Relaxed structures: Fm-3m Au(100) on P4/nmm SmSF(001)

9 cells of Au(100) on 5 of SmSF(001), with [01-1] along [120]; the film is strained by −0.9% and −0.9% in the plane and +1.4% along its normal. The learned potential PET-MAD placed the film on the substrate, for up to three pairs of terminations. DFT then relaxed up to 6 Å on each side of the interface, with the rest of the substrate held and the rest of the film rigid, and the same atoms of each slab alone.

The interface (Au54F30S30Sm30), relaxed in r2SCAN+rVV10:
144
Lattice="3.8662 7.7325 0 -7.7325 3.8662 0 0 0 44.8" pbc="T T F"
S -5.793 3.867 6.869
S -1.927 3.867 6.869
S -5.793 7.734 6.869
S -1.927 7.734 6.869
S 1.939 7.734 6.869
Sm -3.858 1.929 7.798
Sm 0.008 1.929 7.798
Sm -3.858 5.796 7.798
Sm 0.008 5.796 7.798
Sm -3.858 9.662 7.798
F -1.929 1.933 9.303
F -7.725 3.866 9.303
F -3.859 3.866 9.303
F 0.008 3.866 9.303
F -5.796 5.8 9.303
F -1.929 5.8 9.303
F 1.937 5.8 9.303
F -3.859 7.732 9.303
F 0.008 7.732 9.303
F -1.929 9.666 9.303
Sm -5.801 3.866 10.826
Sm -1.935 3.866 10.826
Sm 1.931 3.866 10.826
Sm -1.935 7.733 10.826
Sm 1.931 7.733 10.826
S -3.866 1.933 11.631
S 0 1.933 11.631
S -3.866 5.799 11.631
S 0 5.799 11.631
S -3.866 9.666 11.631
S -5.799 3.866 13.65
S -1.933 3.866 13.65
S 1.933 3.866 13.65
S -1.933 7.732 13.65
S 1.933 7.732 13.65
Sm -3.866 1.933 14.508
Sm 0 1.933 14.508
Sm -3.866 5.799 14.508
Sm 0 5.799 14.508
Sm -3.866 9.666 14.508
F 0 0 16.067
F -1.933 1.933 16.067
F -3.866 3.866 16.067
F 0 3.866 16.067
F -5.799 5.799 16.067
F -1.933 5.799 16.067
F 1.933 5.799 16.067
F -3.866 7.732 16.067
F 0 7.732 16.067
F -1.933 9.666 16.067
Sm -5.799 3.866 17.626
Sm -1.933 3.866 17.626
Sm 1.933 3.866 17.626
Sm -1.933 7.732 17.626
Sm 1.933 7.732 17.626
S -3.866 1.933 18.485
S 0 1.933 18.485
S -3.866 5.799 18.485
S 0 5.799 18.485
S -3.866 9.666 18.485
S -5.799 3.866 20.504
S -1.933 3.866 20.504
S 1.933 3.866 20.504
S -1.933 7.732 20.504
S 1.933 7.732 20.504
Sm 0.005 1.938 21.358
Sm -3.869 5.797 21.358
Sm -0.005 5.803 21.358
Sm -3.867 9.668 21.364
Sm 0.002 9.662 21.357
F 0.005 0.018 22.904
F -1.921 1.934 22.916
F -3.87 3.847 22.923
F 0.001 3.883 22.911
F -5.789 5.8 22.902
F -1.957 5.804 22.918
F 1.919 5.802 22.908
F -3.866 7.727 22.924
F -0.005 7.733 22.901
F -1.923 9.665 22.92
Sm -5.793 3.862 24.473
Sm -1.935 3.865 24.478
Sm 1.93 3.882 24.474
Sm -1.948 7.732 24.482
Sm 1.938 7.741 24.463
S 0.03 1.951 25.28
S -3.887 5.788 25.32
S -0.017 5.817 25.283
S 0.011 9.629 25.313
S -3.878 9.698 25.279
Au 0.676 2.441 27.631
Au -4.477 4.923 27.613
Au -0.626 6.284 27.64
Au 0.772 8.863 27.602
Au -1.889 3.729 27.652
Au 2.021 4.909 27.669
Au 3.224 7.505 27.652
Au -3.116 7.613 27.673
Au -1.922 10.172 27.677
Au -1.252 1.759 29.708
Au -3.816 3.07 29.712
Au 0.052 4.333 29.723
Au -6.398 4.358 29.675
Au -2.518 5.639 29.718
Au -5.109 6.892 29.685
Au 1.325 6.924 29.677
Au -1.21 8.211 29.683
Au -3.82 9.491 29.766
Au 0.69 2.398 31.773
Au -1.882 3.697 31.799
Au -4.461 4.997 31.775
Au 1.977 4.994 31.787
Au -0.583 6.28 31.774
Au -3.177 7.559 31.786
Au 3.277 7.569 31.783
Au 0.685 8.86 31.774
Au -1.878 10.14 31.782
Au -1.24 1.766 33.859
Au -3.818 3.055 33.859
Au -6.395 4.343 33.859
Au 0.049 4.343 33.859
Au -2.529 5.632 33.859
Au -5.106 6.921 33.859
Au 1.337 6.921 33.859
Au -1.24 8.21 33.859
Au -3.818 9.498 33.859
Au 0.686 2.4 35.957
Au -1.891 3.689 35.957
Au -4.469 4.978 35.957
Au 1.975 4.978 35.957
Au -0.603 6.266 35.957
Au -3.18 7.555 35.957
Au 3.264 7.555 35.957
Au 0.686 8.844 35.957
Au -1.891 10.133 35.957
Au -1.246 1.756 38.032
Au -3.823 3.045 38.032
Au -6.4 4.333 38.032
Au 0.043 4.333 38.032
Au -2.534 5.622 38.032
Au -5.112 6.911 38.032
Au 1.332 6.911 38.032
Au -1.246 8.2 38.032
Au -3.823 9.489 38.032

The strained slab of Fm-3m Au(100) alone (Au54), relaxed in r2SCAN+rVV10:
54
Lattice="3.8662 7.7325 0 -7.7325 3.8662 0 0 0 24" pbc="T T F"
Au 0.693 2.426 6.883
Au -1.884 3.716 6.883
Au -4.462 5.003 6.883
Au 1.983 5.004 6.883
Au -0.595 6.293 6.883
Au -3.173 7.581 6.883
Au 3.272 7.581 6.883
Au 0.694 8.87 6.883
Au -1.884 10.158 6.883
Au -1.24 1.783 8.907
Au -3.818 3.071 8.908
Au -6.396 4.36 8.907
Au 0.048 4.36 8.907
Au -2.529 5.649 8.908
Au -5.107 6.937 8.908
Au 1.337 6.937 8.907
Au -1.24 8.226 8.907
Au -3.818 9.514 8.908
Au 0.691 2.428 10.968
Au -1.886 3.717 10.968
Au -4.464 5.006 10.968
Au 1.98 5.005 10.968
Au -0.597 6.295 10.968
Au -3.175 7.583 10.968
Au 3.269 7.583 10.968
Au 0.691 8.872 10.968
Au -1.886 10.161 10.968
Au -1.244 1.784 13.045
Au -3.821 3.072 13.045
Au -6.399 4.361 13.045
Au 0.045 4.361 13.045
Au -2.532 5.65 13.045
Au -5.11 6.939 13.045
Au 1.334 6.939 13.045
Au -1.244 8.227 13.045
Au -3.821 9.516 13.045
Au 0.683 2.418 15.144
Au -1.895 3.707 15.144
Au -4.472 4.995 15.144
Au 1.971 4.995 15.144
Au -0.606 6.284 15.144
Au -3.184 7.573 15.144
Au 3.26 7.573 15.144
Au 0.683 8.862 15.144
Au -1.895 10.15 15.144
Au -1.249 1.774 17.219
Au -3.826 3.063 17.219
Au -6.404 4.351 17.219
Au 0.04 4.351 17.219
Au -2.538 5.64 17.219
Au -5.115 6.929 17.219
Au 1.329 6.929 17.219
Au -1.249 8.218 17.219
Au -3.826 9.506 17.219
